Relaxed structures from a DFT study of an adlayer of acac on Al/Ni-terminated NiAl(110)

They can include metastable forms and reference structures, such as a clean host or a free molecule. Learned potentials proposed many of the starting structures, and made any amorphous part.

A slab (Al56C30H42Ni56O12), relaxed in rev-vdW-DF2 with the first 56 atoms held:
196
Lattice="14.112 0 0 -4.704 11.6418 0 0 0 27.5" pbc="T T F"
Ni 0 0 6
Ni 7.056 0 6
Al 4.704 0.832 6
Al 11.76 0.832 6
Ni 2.352 1.663 6
Ni 9.408 1.663 6
Al 0 2.495 6
Al 7.056 2.495 6
Ni 4.704 3.326 6
Ni 11.76 3.326 6
Al 2.352 4.158 6
Al 9.408 4.158 6
Ni 0 4.989 6
Ni 7.056 4.989 6
Al -2.352 5.821 6
Al 4.704 5.821 6
Ni 2.352 6.652 6
Ni 9.408 6.652 6
Al 0 7.484 6
Al 7.056 7.484 6
Ni -2.352 8.316 6
Ni 4.704 8.316 6
Al 2.352 9.147 6
Al 9.408 9.147 6
Ni 0 9.979 6
Ni 7.056 9.979 6
Al -2.352 10.81 6
Al 4.704 10.81 6
Ni 3.528 0 8.037
Ni 10.584 0 8.037
Al 1.176 0.832 8.037
Al 8.232 0.832 8.037
Ni 5.88 1.663 8.037
Ni 12.936 1.663 8.037
Al 3.528 2.495 8.037
Al 10.584 2.495 8.037
Ni 1.176 3.326 8.037
Ni 8.232 3.326 8.037
Al -1.176 4.158 8.037
Al 5.88 4.158 8.037
Ni 3.528 4.989 8.037
Ni 10.584 4.989 8.037
Al 1.176 5.821 8.037
Al 8.232 5.821 8.037
Ni -1.176 6.652 8.037
Ni 5.88 6.652 8.037
Al 3.528 7.484 8.037
Al 10.584 7.484 8.037
Ni 1.176 8.316 8.037
Ni 8.232 8.316 8.037
Al -1.176 9.147 8.037
Al 5.88 9.147 8.037
Ni -3.528 9.979 8.037
Ni 3.528 9.979 8.037
Al 1.176 10.81 8.037
Al 8.232 10.81 8.037
Ni 0.018 0.022 9.999
Ni 7.061 0.004 9.994
Al 4.707 0.831 10.039
Al 0.006 2.493 9.992
Al 7.047 2.479 10.019
Ni 11.771 3.318 10.033
Al 2.341 4.141 10.049
Ni 0.006 5.002 10.049
Al 4.705 5.816 10.019
Al 11.752 5.825 9.994
Al -0.025 7.483 10.036
Al 2.363 9.166 10.033
Al 9.429 9.173 10.007
Ni -0.022 9.989 10.025
Al -2.355 10.821 10.036
Al 4.69 10.803 9.995
Al 11.776 0.828 10.095
Ni 2.345 1.656 10.099
Ni 9.416 1.665 10.058
Ni 4.705 3.31 10.107
Al 9.41 4.168 10.079
Ni 2.329 6.66 10.096
Ni 9.418 6.656 10.085
Al 7.045 7.471 10.088
Ni -2.37 8.324 10.112
Ni 7.063 9.956 10.143
Ni 7.054 4.983 10.171
Ni 4.707 8.306 10.152
Ni 3.499 0.016 11.923
Ni 10.394 0.028 11.873
Ni 5.927 1.617 11.937
Ni 1.125 3.238 11.908
Ni 8.205 3.187 11.899
Ni 3.526 4.997 11.884
Ni 10.673 5.066 11.941
Ni -1.265 6.647 11.897
Ni 8.402 8.3 11.869
Ni 1.13 8.36 11.86
Ni -3.514 10.012 11.93
Ni 3.557 10.055 11.94
Ni 13.121 1.681 11.952
Ni 5.815 6.523 11.964
Al -1.168 4.155 12.125
Al 1.193 10.832 12.129
Al 10.645 2.546 12.168
Al 3.431 7.527 12.237
Al 8.29 10.878 12.155
Al 3.543 2.484 12.272
Al 1.128 5.796 12.273
Al 8.306 5.764 12.302
Al -1.151 9.192 12.285
Al 5.879 9.223 12.272
Al 5.903 4.083 12.369
Al 10.621 7.538 12.622
Al 1.219 0.76 12.776
Al 8.19 0.801 12.781
O 5.819 7.818 13.599
O 7.24 10 13.572
O 10.466 2.123 13.93
O 3.083 2.588 14.048
O 2.998 7.386 14.034
O 7.996 5.552 14.133
O 0.669 5.712 14.083
O -1.234 9.049 14.105
O 5.779 3.752 14.192
H 10.429 4.556 14.487
H 3.29 5.136 14.502
O 10.426 7.739 14.504
O 1.291 0.574 14.711
O 8.224 0.699 14.712
H 13.026 2.109 14.691
H 2.828 9.998 14.749
C 5.976 7.818 14.897
C 7.267 9.896 14.889
H 5.396 5.795 14.98
C 2.4 7.959 15.024
H -0.805 11.533 15.042
C 10.941 1.914 15.104
C 2.617 3.202 15.078
C 8.429 4.754 15.061
H 12.825 0.165 15.221
C 0.466 6.375 15.166
C 6.36 3.363 15.271
H 12.263 3.57 15.254
H -1.592 5.888 15.325
C -1.422 9.532 15.272
H 9.23 10.461 15.349
H 5.794 1.344 15.41
C 12.281 2.485 15.421
C 3.121 4.554 15.42
C 9.869 4.82 15.413
C 6.566 8.9 15.547
C 2.974 9.226 15.534
H 0.503 10.441 15.498
H 10.181 5.838 15.635
C 1.235 7.455 15.612
C 8.201 10.78 15.592
C 7.611 3.819 15.705
C 5.53 6.632 15.666
C 10.621 8.203 15.686
H 4.062 9.164 15.678
C -0.553 10.674 15.694
C 8.867 0.742 15.823
C 1.354 1.219 15.823
H 4.088 4.461 15.93
C 10.175 1.215 16.037
C 5.682 2.257 16.022
C 1.767 2.547 15.967
C -0.706 5.917 15.982
H 4.606 2.429 16.13
H 2.434 5.085 16.091
C -2.439 9.038 16.096
H 10.13 4.14 16.233
H 4.569 6.84 16.167
H -0.52 4.891 16.337
H 8.687 7.453 16.279
H 6.263 6.361 16.44
H 12.6 2.277 16.452
H 0.881 7.963 16.51
H 2.487 9.537 16.463
H 8.044 3.313 16.568
H 6.636 8.866 16.635
C 9.602 7.832 16.746
H 8.042 10.748 16.676
H -0.697 10.956 16.747
H -0.902 6.572 16.84
H 1.591 3.028 16.932
H 2.415 11.628 16.861
H 10.575 1.115 17.047
H 6.128 2.096 17.01
H -3.691 11.069 16.986
C 8.151 0.273 17.075
C 0.998 0.511 17.113
H -2.461 9.381 17.131
H 10.009 7.055 17.414
H 9.361 8.701 17.376
H -0.005 0.812 17.458
H 3.979 11.057 17.516
H 8.153 1.074 17.831
H 1.71 0.796 17.901

A slab (Al56C30H42Ni56O12), relaxed in rev-vdW-DF2 with the first 56 atoms held:
196
Lattice="14.112 0 0 -4.704 11.6418 0 0 0 27.5" pbc="T T F"
Ni 0 0 6
Ni 7.056 0 6
Al 4.704 0.832 6
Al 11.76 0.832 6
Ni 2.352 1.663 6
Ni 9.408 1.663 6
Al 0 2.495 6
Al 7.056 2.495 6
Ni 4.704 3.326 6
Ni 11.76 3.326 6
Al 2.352 4.158 6
Al 9.408 4.158 6
Ni 0 4.989 6
Ni 7.056 4.989 6
Al -2.352 5.821 6
Al 4.704 5.821 6
Ni 2.352 6.652 6
Ni 9.408 6.652 6
Al 0 7.484 6
Al 7.056 7.484 6
Ni -2.352 8.316 6
Ni 4.704 8.316 6
Al 2.352 9.147 6
Al 9.408 9.147 6
Ni 0 9.979 6
Ni 7.056 9.979 6
Al -2.352 10.81 6
Al 4.704 10.81 6
Ni 3.528 0 8.037
Ni 10.584 0 8.037
Al 1.176 0.832 8.037
Al 8.232 0.832 8.037
Ni 5.88 1.663 8.037
Ni 12.936 1.663 8.037
Al 3.528 2.495 8.037
Al 10.584 2.495 8.037
Ni 1.176 3.326 8.037
Ni 8.232 3.326 8.037
Al -1.176 4.158 8.037
Al 5.88 4.158 8.037
Ni 3.528 4.989 8.037
Ni 10.584 4.989 8.037
Al 1.176 5.821 8.037
Al 8.232 5.821 8.037
Ni -1.176 6.652 8.037
Ni 5.88 6.652 8.037
Al 3.528 7.484 8.037
Al 10.584 7.484 8.037
Ni 1.176 8.316 8.037
Ni 8.232 8.316 8.037
Al -1.176 9.147 8.037
Al 5.88 9.147 8.037
Ni -3.528 9.979 8.037
Ni 3.528 9.979 8.037
Al 1.176 10.81 8.037
Al 8.232 10.81 8.037
Ni 0.023 0.015 10.012
Al 11.779 0.862 10.008
Al 0.007 2.5 9.996
Ni 11.796 3.336 10.045
Al 9.431 4.16 9.987
Ni 7.086 5.005 9.995
Al 4.711 5.825 10.019
Al 11.752 5.81 10.045
Al 0.005 7.476 10.021
Al 7.056 7.49 10.029
Ni -2.369 8.299 10.01
Al 2.343 9.137 10.03
Al 9.414 9.151 10.034
Ni 0 9.98 10.045
Al -2.372 10.784 9.985
Al 4.699 0.822 10.098
Ni 2.322 1.637 10.13
Al 7.078 2.505 10.06
Ni 4.704 3.307 10.051
Al 2.342 4.146 10.057
Ni -0.005 4.995 10.106
Ni 2.347 6.638 10.071
Ni 9.41 6.647 10.101
Ni 7.047 9.999 10.053
Al 4.679 10.787 10.116
Ni 9.371 1.628 10.226
Ni 4.676 8.296 10.169
Ni 7.077 0.016 10.299
Ni 13.041 1.695 11.907
Ni 1.08 3.272 11.915
Ni 8.316 3.542 11.896
Ni 3.538 5.022 11.911
Ni 10.53 4.991 11.928
Ni -1.163 6.614 11.893
Ni 5.918 6.645 11.915
Ni 1.184 8.246 11.934
Ni 8.274 8.261 11.907
Ni -3.488 9.996 11.935
Ni -1.374 11.551 11.892
Ni 6.086 11.614 11.885
Ni 5.846 1.79 11.953
Ni 3.424 9.762 11.996
Al 10.641 2.562 12.139
Al 5.888 4.248 12.077
Al -1.188 9.072 12.102
Al 8.339 10.779 12.107
Al 3.513 2.541 12.179
Al 5.97 9.124 12.213
Al 1.051 10.738 12.229
Al 10.641 7.504 12.281
Al 8.348 0.791 12.432
Al 1.199 5.773 12.385
Al -1.207 4.155 12.501
Al 3.59 7.38 12.612
Al 1.128 0.814 12.694
Al 8.199 5.874 12.715
O 10.038 1.278 13.483
O 7.114 1.631 13.553
O 3.524 11.011 13.673
O 3.061 2.156 13.92
O 0.546 11.099 13.938
O 5.738 9.015 14.004
O 10.345 7.19 14.066
O 0.741 5.676 14.202
O -1.612 4.149 14.336
O 3.67 7.189 14.512
O 0.916 0.598 14.581
H 12.527 0.698 14.584
O 7.993 5.819 14.608
H 0.231 8.393 14.578
C 10.422 0.893 14.732
H 3.581 4.695 14.781
C 6.932 1.744 14.869
H 12.01 2.327 14.919
H 8.173 9.225 14.959
C 3.791 11.017 14.973
C 5.083 0.072 15.072
C 2.941 2.706 15.086
H 4.89 3.56 15.122
H 7.651 3.721 15.078
C 0.145 6.361 15.12
H -3.361 9.664 15.075
C 11.778 1.285 15.158
C 6.12 8.773 15.202
C 10.257 7.622 15.271
H 1.708 7.773 15.273
H -1.971 8.61 15.326
H 2.718 9.243 15.276
H -1.645 11.14 15.33
H 8.865 2.485 15.418
C 3.862 3.826 15.409
C -1.742 4.784 15.448
C 0.626 7.738 15.385
C 9.604 0.061 15.47
C 5.868 1.132 15.526
C 7.798 2.735 15.546
C -3.006 8.784 15.649
H 7.202 10.544 15.608
C 1.123 1.15 15.725
C 4.188 7.275 15.688
C 7.359 9.461 15.667
H 10.343 4.177 15.751
C -0.953 5.869 15.834
C 8.304 6.183 15.804
C 2.979 10.139 15.845
C -0.723 11.175 15.928
C 1.98 2.236 15.98
C 5.38 7.93 16.032
H 2.032 10.626 16.13
H 11.913 1.095 16.232
C 9.346 7.05 16.161
H -0.497 10.141 16.23
C 11.254 4.33 16.349
H 0.309 8.12 16.366
H 3.825 4.092 16.471
H 2.612 6.012 16.49
H 5.17 11.536 16.515
H 5.689 1.451 16.555
H 7.579 2.78 16.621
H 6.498 5.276 16.567
H 9.135 11.392 16.586
H -1.268 6.427 16.716
H -3.04 9.006 16.726
H 7.651 9.178 16.686
H 3.819 0.143 16.825
H 11.511 3.366 16.815
C 3.39 6.697 16.839
H 3.521 9.871 16.761
C 0.448 0.506 16.912
C 7.47 5.623 16.934
H 1.975 2.652 16.988
H 11.054 5.06 17.142
H 5.693 7.856 17.073
H 9.396 7.362 17.206
H 8 4.774 17.395
H 2.903 7.521 17.389
H 1.208 0.017 17.544
H -0.055 1.259 17.537
H 4.049 6.181 17.553
H 7.325 6.376 17.721

A slab (Al56C35H49Ni56O14), relaxed in rev-vdW-DF2 with the first 56 atoms held:
210
Lattice="14.112 0 0 -4.704 11.6418 0 0 0 27.5" pbc="T T F"
Ni 0 0 6
Ni 7.056 0 6
Al 4.704 0.832 6
Al 11.76 0.832 6
Ni 2.352 1.663 6
Ni 9.408 1.663 6
Al 0 2.495 6
Al 7.056 2.495 6
Ni 4.704 3.326 6
Ni 11.76 3.326 6
Al 2.352 4.158 6
Al 9.408 4.158 6
Ni 0 4.989 6
Ni 7.056 4.989 6
Al -2.352 5.821 6
Al 4.704 5.821 6
Ni 2.352 6.652 6
Ni 9.408 6.652 6
Al 0 7.484 6
Al 7.056 7.484 6
Ni -2.352 8.316 6
Ni 4.704 8.316 6
Al 2.352 9.147 6
Al 9.408 9.147 6
Ni 0 9.979 6
Ni 7.056 9.979 6
Al -2.352 10.81 6
Al 4.704 10.81 6
Ni 3.528 0 8.037
Ni 10.584 0 8.037
Al 1.176 0.832 8.037
Al 8.232 0.832 8.037
Ni 5.88 1.663 8.037
Ni 12.936 1.663 8.037
Al 3.528 2.495 8.037
Al 10.584 2.495 8.037
Ni 1.176 3.326 8.037
Ni 8.232 3.326 8.037
Al -1.176 4.158 8.037
Al 5.88 4.158 8.037
Ni 3.528 4.989 8.037
Ni 10.584 4.989 8.037
Al 1.176 5.821 8.037
Al 8.232 5.821 8.037
Ni -1.176 6.652 8.037
Ni 5.88 6.652 8.037
Al 3.528 7.484 8.037
Al 10.584 7.484 8.037
Ni 1.176 8.316 8.037
Ni 8.232 8.316 8.037
Al -1.176 9.147 8.037
Al 5.88 9.147 8.037
Ni -3.528 9.979 8.037
Ni 3.528 9.979 8.037
Al 1.176 10.81 8.037
Al 8.232 10.81 8.037
Al 4.729 0.799 10.049
Al 11.774 0.809 9.995
Al 0.025 2.462 10.049
Al 7.07 2.472 9.994
Al 2.366 4.136 9.994
Al 9.433 4.125 10.049
Al -2.338 5.799 9.995
Al 4.729 5.788 10.049
Al 0.025 7.451 10.049
Al 7.07 7.462 9.994
Al 2.366 9.125 9.994
Al 9.433 9.114 10.049
Al -2.338 10.788 9.994
Al 4.729 10.777 10.049
Ni 9.405 1.629 10.107
Ni 2.386 1.654 10.108
Ni 4.701 3.292 10.107
Ni 11.794 3.317 10.108
Ni -0.002 4.955 10.107
Ni 7.09 4.98 10.108
Ni 2.385 6.643 10.108
Ni 9.405 6.618 10.107
Ni -2.318 8.306 10.108
Ni 4.701 8.281 10.107
Ni -0.003 9.944 10.107
Ni 7.09 9.969 10.108
Ni 2.385 11.632 10.108
Ni 9.405 11.608 10.107
Ni 10.675 0.012 11.911
Ni 12.895 1.582 11.903
Ni 5.971 1.675 11.91
Ni 8.191 3.245 11.903
Ni 1.268 3.338 11.91
Ni 3.487 4.908 11.903
Ni 10.676 5.001 11.911
Ni -1.217 6.571 11.903
Ni 5.971 6.664 11.911
Ni 8.191 8.234 11.903
Ni 1.268 8.327 11.911
Ni 3.487 9.897 11.903
Ni -3.436 9.991 11.911
Ni -1.217 11.561 11.903
Al 1.248 0.731 12.111
Al 10.655 2.394 12.11
Al 5.951 4.057 12.111
Al 1.247 5.72 12.111
Al 10.655 7.383 12.11
Al 5.951 9.046 12.11
Al 1.247 10.71 12.111
Al 8.278 0.769 12.342
Al 3.574 2.432 12.343
Al -1.13 4.095 12.342
Al 8.278 5.758 12.341
Al 3.574 7.421 12.343
Al -1.129 9.085 12.342
Al 8.278 10.748 12.342
O 5.274 0.047 13.537
O 0.57 1.711 13.536
O 9.979 3.376 13.534
O 5.276 5.037 13.536
O 0.571 6.7 13.537
O 9.979 8.364 13.534
O 5.276 10.028 13.534
O 8.316 0.718 14.217
O 3.613 2.381 14.218
O -1.091 4.045 14.218
O 8.316 5.707 14.217
O 3.613 7.369 14.218
O -1.09 9.033 14.218
O 8.317 10.696 14.218
H 10.62 1.183 14.736
H 5.917 2.845 14.737
H 1.215 4.508 14.738
H 10.621 6.171 14.734
H 5.915 7.835 14.736
H 1.217 9.498 14.737
H -3.49 11.161 14.736
C 0.636 1.57 14.838
C 10.046 3.234 14.837
C 5.343 4.896 14.838
C 0.637 6.559 14.839
C 10.046 8.222 14.837
C 5.343 9.887 14.837
C 0.637 11.548 14.839
H 2.484 0.568 15.223
H 11.893 2.229 15.219
H 7.19 3.891 15.222
H 2.485 5.556 15.226
H -2.219 7.218 15.219
H 7.19 8.88 15.218
H 2.485 10.547 15.228
C 1.407 0.41 15.348
C 10.816 2.074 15.346
C 6.113 3.735 15.348
C 1.407 5.399 15.35
C 10.816 7.062 15.346
C 6.112 8.726 15.346
C 1.407 10.388 15.35
C 8.639 0.279 15.395
C 3.934 1.942 15.396
C -0.77 3.606 15.396
C 8.639 5.269 15.395
C 3.935 6.931 15.396
C -0.769 8.595 15.396
C 8.639 10.258 15.395
C 4.713 0.812 15.695
C 0.009 2.476 15.694
C 9.419 4.14 15.693
C 4.716 5.802 15.694
C 0.01 7.465 15.695
C 9.419 9.128 15.693
C 4.716 10.793 15.693
H 1.217 0.205 16.41
H 12.847 0.467 16.358
H 10.627 1.869 16.408
H 8.166 2.131 16.366
H 5.923 3.531 16.41
H 3.453 3.794 16.363
H 1.216 5.194 16.411
H -1.26 5.458 16.36
H 10.627 6.857 16.408
H 8.151 7.121 16.36
H 5.924 8.522 16.408
H 3.458 8.784 16.365
H 1.215 10.183 16.411
H -1.26 10.446 16.36
C 8.08 1.055 16.558
C 3.376 2.718 16.559
C -1.327 4.382 16.559
C 8.081 6.045 16.558
C 3.377 7.708 16.558
C -1.328 9.37 16.559
C 8.082 11.033 16.559
H 7.006 0.846 16.665
H 2.304 2.501 16.674
H 11.715 4.156 16.681
H 7.011 5.821 16.679
H 2.304 7.494 16.67
H -2.397 9.144 16.681
H 7.014 10.802 16.686
H 4.831 0.607 16.761
H 0.127 2.271 16.76
H 9.539 3.936 16.759
H 4.834 5.598 16.761
H 0.128 7.26 16.761
H 9.538 8.923 16.759
H 4.835 10.588 16.759
H 8.584 0.803 17.501
H 3.887 2.473 17.5
H -0.809 4.143 17.498
H 8.599 5.806 17.497
H 3.885 7.459 17.501
H -0.81 9.132 17.498
H 8.605 10.799 17.497

A slab (Al56C35H49Ni56O14), relaxed in rev-vdW-DF2 with the first 56 atoms held:
210
Lattice="14.112 0 0 -4.704 11.6418 0 0 0 27.5" pbc="T T F"
Ni 0 0 6
Ni 7.056 0 6
Al 4.704 0.832 6
Al 11.76 0.832 6
Ni 2.352 1.663 6
Ni 9.408 1.663 6
Al 0 2.495 6
Al 7.056 2.495 6
Ni 4.704 3.326 6
Ni 11.76 3.326 6
Al 2.352 4.158 6
Al 9.408 4.158 6
Ni 0 4.989 6
Ni 7.056 4.989 6
Al -2.352 5.821 6
Al 4.704 5.821 6
Ni 2.352 6.652 6
Ni 9.408 6.652 6
Al 0 7.484 6
Al 7.056 7.484 6
Ni -2.352 8.316 6
Ni 4.704 8.316 6
Al 2.352 9.147 6
Al 9.408 9.147 6
Ni 0 9.979 6
Ni 7.056 9.979 6
Al -2.352 10.81 6
Al 4.704 10.81 6
Ni 3.528 0 8.037
Ni 10.584 0 8.037
Al 1.176 0.832 8.037
Al 8.232 0.832 8.037
Ni 5.88 1.663 8.037
Ni 12.936 1.663 8.037
Al 3.528 2.495 8.037
Al 10.584 2.495 8.037
Ni 1.176 3.326 8.037
Ni 8.232 3.326 8.037
Al -1.176 4.158 8.037
Al 5.88 4.158 8.037
Ni 3.528 4.989 8.037
Ni 10.584 4.989 8.037
Al 1.176 5.821 8.037
Al 8.232 5.821 8.037
Ni -1.176 6.652 8.037
Ni 5.88 6.652 8.037
Al 3.528 7.484 8.037
Al 10.584 7.484 8.037
Ni 1.176 8.316 8.037
Ni 8.232 8.316 8.037
Al -1.176 9.147 8.037
Al 5.88 9.147 8.037
Ni -3.528 9.979 8.037
Ni 3.528 9.979 8.037
Al 1.176 10.81 8.037
Al 8.232 10.81 8.037
Al 11.761 0.825 10.004
Al -0.001 2.476 10.044
Al 7.116 2.524 10.026
Al 2.359 4.141 10.004
Al 9.428 4.16 10.024
Al 11.729 5.778 10.02
Ni 9.397 6.632 10.008
Al 7.089 7.485 10.003
Al 9.408 9.126 10.008
Al 2.369 9.153 10.009
Ni 7.037 9.969 10.029
Al -2.365 10.767 10.009
Al 4.706 10.815 10.042
Ni -4.702 11.638 10.024
Ni 7.085 0.042 10.125
Al 4.703 0.802 10.076
Ni 2.354 1.641 10.128
Ni 4.71 3.317 10.124
Ni 11.753 3.294 10.15
Ni -0.044 4.952 10.126
Ni 7.086 5.013 10.053
Al 4.741 5.818 10.087
Ni 2.394 6.664 10.111
Al 0.012 7.445 10.069
Ni -2.331 8.286 10.055
Ni 4.723 8.315 10.145
Ni -0.026 9.939 10.121
Ni 9.442 1.675 10.152
Ni 10.635 0.056 11.895
Ni 12.868 1.615 11.897
Ni 5.97 1.749 11.875
Ni 1.228 3.337 11.9
Ni 3.463 4.917 11.916
Ni -1.296 6.562 11.901
Ni 6.099 6.711 11.933
Ni 8.28 8.26 11.938
Ni 1.262 8.361 11.91
Ni -3.546 9.896 11.917
Ni 3.49 9.961 11.92
Ni -1.297 11.507 11.923
Ni 8.353 3.432 11.973
Ni 10.538 4.934 11.977
Al 1.173 0.687 12.14
Al 6.035 4.125 12.121
Al 1.226 5.737 12.099
Al 10.564 7.403 12.075
Al 8.259 10.741 12.077
Al 1.221 10.751 12.119
Al 6.002 9.102 12.155
Al 8.251 0.913 12.327
Al 3.54 2.422 12.305
Al 3.603 7.458 12.313
Al -1.238 9.044 12.343
Al -1.219 4.118 12.353
Al 10.61 2.469 12.578
Al 8.351 5.859 12.816
O 5.237 5.043 13.534
O 0.522 6.655 13.545
O 5.242 10.127 13.534
O 0.437 1.656 13.561
O 0.415 11.58 13.569
O 8.169 0.791 14.169
O 3.531 2.258 14.163
O -1.072 4.1 14.208
O 3.78 7.426 14.171
O -1.259 8.827 14.206
O 10.936 1.955 14.347
H 9.062 8.48 14.282
H 5.969 2.88 14.642
O 8.202 6.013 14.692
H 8.971 3.621 14.81
C 5.35 4.917 14.831
H 2.483 5.511 14.791
C 0.606 6.509 14.841
H 10.473 7.573 14.822
H 1.071 9.377 14.797
C 5.381 10.136 14.839
C 0.329 1.464 14.853
H 10.461 4.516 14.908
H 6.316 8.204 14.91
C 0.403 11.403 14.862
H 9.605 11.006 15.005
H -2.846 11.617 14.959
H 1.15 4.451 15.073
C 9.499 7.973 15.161
H 7.376 9.602 15.198
C 6.087 3.732 15.327
H 7.152 4.004 15.35
C 1.53 5.449 15.33
H 2.296 10.508 15.269
C 0.855 0.171 15.372
C 8.496 0.407 15.356
C 3.708 1.799 15.356
C -0.875 3.623 15.388
C 9.861 3.761 15.445
C 4.089 7.027 15.364
C -1.032 8.349 15.379
C 6.377 9.187 15.403
C 1.228 10.285 15.395
C 10.605 2.473 15.5
C 8.629 6.841 15.616
C 4.392 0.62 15.698
C -0.244 2.408 15.696
C 4.83 5.884 15.693
C -0.144 7.308 15.699
C 4.662 10.993 15.666
H 9.674 8.707 15.956
H -1.929 5.31 16.23
H -2.354 9.84 16.194
O 12.248 0.021 16.296
H 3.714 8.909 16.332
H 6.735 1.049 16.385
H 2.049 2.646 16.417
H 5.82 3.47 16.356
H 3.479 3.674 16.361
H 9.551 4.143 16.424
H 1.706 5.499 16.413
H 0.864 0.137 16.468
C 7.826 1.132 16.491
H 8.053 2.205 16.468
C 3.147 2.632 16.475
H 2.422 7.729 16.499
C 3.518 7.841 16.492
C -1.74 9.005 16.541
H 6.287 9.076 16.491
H 1.041 10.09 16.459
C -1.3 4.478 16.561
C 10.869 1.91 16.746
H 4.85 10.856 16.73
H 4.43 0.387 16.763
H -0.24 2.147 16.754
H 4.998 5.704 16.756
H -0.039 7.1 16.765
C 8.351 6.797 16.977
C 11.629 0.749 17.092
H -0.409 4.887 17.06
H -2.377 8.276 17.066
H 12.274 3.873 17.299
H -1.007 9.377 17.274
H 8.13 0.733 17.467
H 3.453 2.259 17.46
H 3.916 7.531 17.467
H 8.677 7.696 17.506
H 10.436 2.461 17.584
O 7.527 4.627 17.574
C 7.724 5.824 17.837
C 11.713 0.419 18.583
H 7.067 10.971 18.71
H 12.643 0.846 18.996
H 6.432 7.019 19.098
H 10.872 0.823 19.164
C 7.304 6.353 19.207
H 8.102 6.949 19.676
H 7.034 5.515 19.86
